Relaxed crystal structures

Ag2HfO3 (C2/m), relaxed in r2SCAN:
{"group": "C2/m", "cell": {"a": 5.715, "b": 9.873, "c": 6.669, "beta": 106.91}, "sites": [["Hf", "4g", 0, 0.1664, 0], ["Ag", "2b", 0, 0.5, 0], ["Ag", "2c", 0, 0, 0.5], ["Ag", "4h", 0, 0.3168, 0.5], ["O", "4i", -0.04, 0, 0.1803], ["O", "8j", 0.3639, 0.1955, 0.1762]]}
